Relaxed crystal structures

AlPaO4 (I41/amd), relaxed in r2SCAN:
{"group": "I4_1/amd", "origin": 2, "cell": {"a": 6.898, "c": 6.464}, "sites": [["Al", "4a", 0, 0.75, 0.125], ["Pa", "4b", 0, 0.25, 0.375], ["O", "16h", 0, 0.0628, 0.6906]]}

Ba2AlPaO6 (Fm-3m), relaxed in r2SCAN:
{"group": "Fm-3m", "cell": {"a": 8.274}, "sites": [["Ba", "8c", 0.25, 0.25, 0.25], ["Al", "4a", 0, 0, 0], ["Pa", "4b", 0.5, 0.5, 0.5], ["O", "24e", 0.2365, 0, 0]]}

Pb2AlPaO6 (R3), relaxed in r2SCAN:
{"group": "R3", "cell": {"a": 5.777, "c": 14.155}, "sites": [["Pb", "3a", 0, 0, 0.272], ["Pb", "3a", 0, 0, 0.7746], ["Al", "3a", 0, 0, 0.0062], ["Pa", "3a", 0, 0, 0.507], ["O", "9b", 0.1233, 0.3216, 0.0788], ["O", "9b", 0.8879, 0.696, 0.9213]]}

AlPaS4 (I41/amd), relaxed in r2SCAN:
{"group": "I4_1/amd", "origin": 2, "cell": {"a": 8.529, "c": 7.852}, "sites": [["Al", "4a", 0, 0.75, 0.125], ["Pa", "4b", 0, 0.25, 0.375], ["S", "16h", 0, 0.065, 0.6759]]}

AlPaBr8 (Pm), relaxed in r2SCAN:
{"group": "Pm", "cell": {"a": 7.013, "b": 7.806, "c": 7.069, "beta": 109.07}, "sites": [["Pa", "1a", 0, 0, 0], ["Al", "1b", 0.3864, 0.5, 0.1244], ["Br", "2c", 0.2537, 0.2636, 0.2656], ["Br", "2c", 0.7727, 0.2437, 0.783], ["Br", "1a", 0.2602, 0, 0.7999], ["Br", "1a", 0.8081, 0, 0.2667], ["Br", "1b", 0.7217, 0.5, 0.2809], ["Br", "1b", 0.2643, 0.5, 0.7888]]}

AlPaBr6Cl2 (Pm), relaxed in r2SCAN:
{"group": "Pm", "cell": {"a": 7.015, "b": 7.62, "c": 7.06, "beta": 108.92}, "sites": [["Pa", "1a", 0, 0, 0], ["Al", "1b", 0.363, 0.5, 0.1117], ["Cl", "2c", 0.2328, 0.2723, 0.2338], ["Br", "2c", 0.7661, 0.2449, 0.7819], ["Br", "1a", 0.2596, 0, 0.7992], ["Br", "1a", 0.8166, 0, 0.2738], ["Br", "1b", 0.696, 0.5, 0.2769], ["Br", "1b", 0.2543, 0.5, 0.7755]]}

AlPaBr6Cl2 (C2), relaxed in r2SCAN:
{"group": "C2", "cell": {"a": 7.897, "b": 11.686, "c": 8.436, "beta": 111.35}, "sites": [["Pa", "2a", 0, 0, 0], ["Al", "2b", 0, 0.1233, 0.5], ["Cl", "4c", 0.9077, -0.0052, 0.2857], ["Br", "4c", 0.3512, -0.0024, 0.1903], ["Br", "2a", 0, 0.2265, 0], ["Br", "2a", 0, 0.7736, 0], ["Br", "4c", 0.2465, 0.2197, 0.5028]]}

AlPaBr6Cl2 (P1), relaxed in r2SCAN:
{"group": "P1", "cell": {"a": 7.989, "b": 8.341, "c": 7.413, "alpha": 57.77, "beta": 79.47, "gamma": 108.53}, "sites": [["Pa", "1a", 0, 0, 0], ["Al", "1a", 0.4992, 0.9988, 1.0011], ["Cl", "1a", 0.4167, 0.135, 0.7155], ["Cl", "1a", 0.7672, 0.2386, 0.9321], ["Br", "1a", 0.2293, 0.8664, 0.3207], ["Br", "1a", 0.5767, 0.7385, 1.0515], ["Br", "1a", 0.76, 0.8002, 0.4455], ["Br", "1a", 0.0613, 0.1985, 0.5504], ["Br", "1a", 0.2197, 0.3724, -0.0873], ["Br", "1a", 0.9598, 0.631, 0.0884]]}

AlPaBr8 (P1), relaxed in r2SCAN:
{"group": "P1", "cell": {"a": 8.203, "b": 8.307, "c": 7.419, "alpha": 58.5, "beta": 75.03, "gamma": 105.48}, "sites": [["Pa", "1a", 0, 0, 0], ["Al", "1a", 0.5, 0.9993, -0.0007], ["Br", "1a", 0.434, 0.1276, 0.6814], ["Br", "1a", 0.7622, 0.2607, 0.9279], ["Br", "1a", 0.2144, 0.8687, 0.317], ["Br", "1a", 0.5889, 0.7383, 0.0739], ["Br", "1a", 0.7563, 0.8161, 0.4522], ["Br", "1a", 0.0684, 0.1893, 0.5471], ["Br", "1a", 0.2158, 0.3728, 0.8931], ["Br", "1a", 0.9633, 0.6283, 0.1018]]}

AlPaBr4Cl3F (P1), relaxed in r2SCAN:
{"group": "P1", "cell": {"a": 7.411, "b": 8.538, "c": 7.269, "alpha": 56.88, "beta": 83.43, "gamma": 109.34}, "sites": [["Pa", "1a", 0, 0, 0], ["Al", "1a", 0.4902, 0.0108, -0.0245], ["F", "1a", 0.2509, 0.9149, 0.1637], ["Cl", "1a", 0.4414, 0.1771, 0.6533], ["Cl", "1a", 0.7274, 0.1924, 1.025], ["Cl", "1a", 0.5584, 0.7601, 0.0597], ["Br", "1a", 0.8031, 0.7614, 0.4644], ["Br", "1a", 0.0093, 0.2279, 0.5574], ["Br", "1a", 0.2345, 0.3467, 0.949], ["Br", "1a", 0.971, 0.6763, 0.0064]]}

AlPaBr4Cl4 (I-4), relaxed in r2SCAN:
{"group": "I-4", "cell": {"a": 8.918, "c": 8.159}, "sites": [["Pa", "2a", 0, 0, 0], ["Al", "2b", 0, 0, 0.5], ["Cl", "8g", 0.2703, 0.0128, 0.9151], ["Br", "8g", 0.2016, 0.0104, 0.3229]]}

AlPaCl8 (I-4), relaxed in r2SCAN:
{"group": "I-4", "cell": {"a": 8.679, "c": 7.782}, "sites": [["Pa", "2a", 0, 0, 0], ["Al", "2b", 0, 0, 0.5], ["Cl", "8g", 0.2781, 0.014, 0.9143], ["Cl", "8g", 0.1914, 0.0102, 0.3256]]}

KAlPaN3 (Cmcm), relaxed in r2SCAN:
{"group": "Cmcm", "cell": {"a": 3.519, "b": 12.419, "c": 9.707}, "sites": [["K", "4c", 0, 0.7437, 0.25], ["Pa", "4a", 0, 0, 0], ["Al", "4c", 0, 0.4734, 0.25], ["N", "8f", 0, 0.4068, 0.0786], ["N", "4c", 0, 0.0433, 0.25]]}
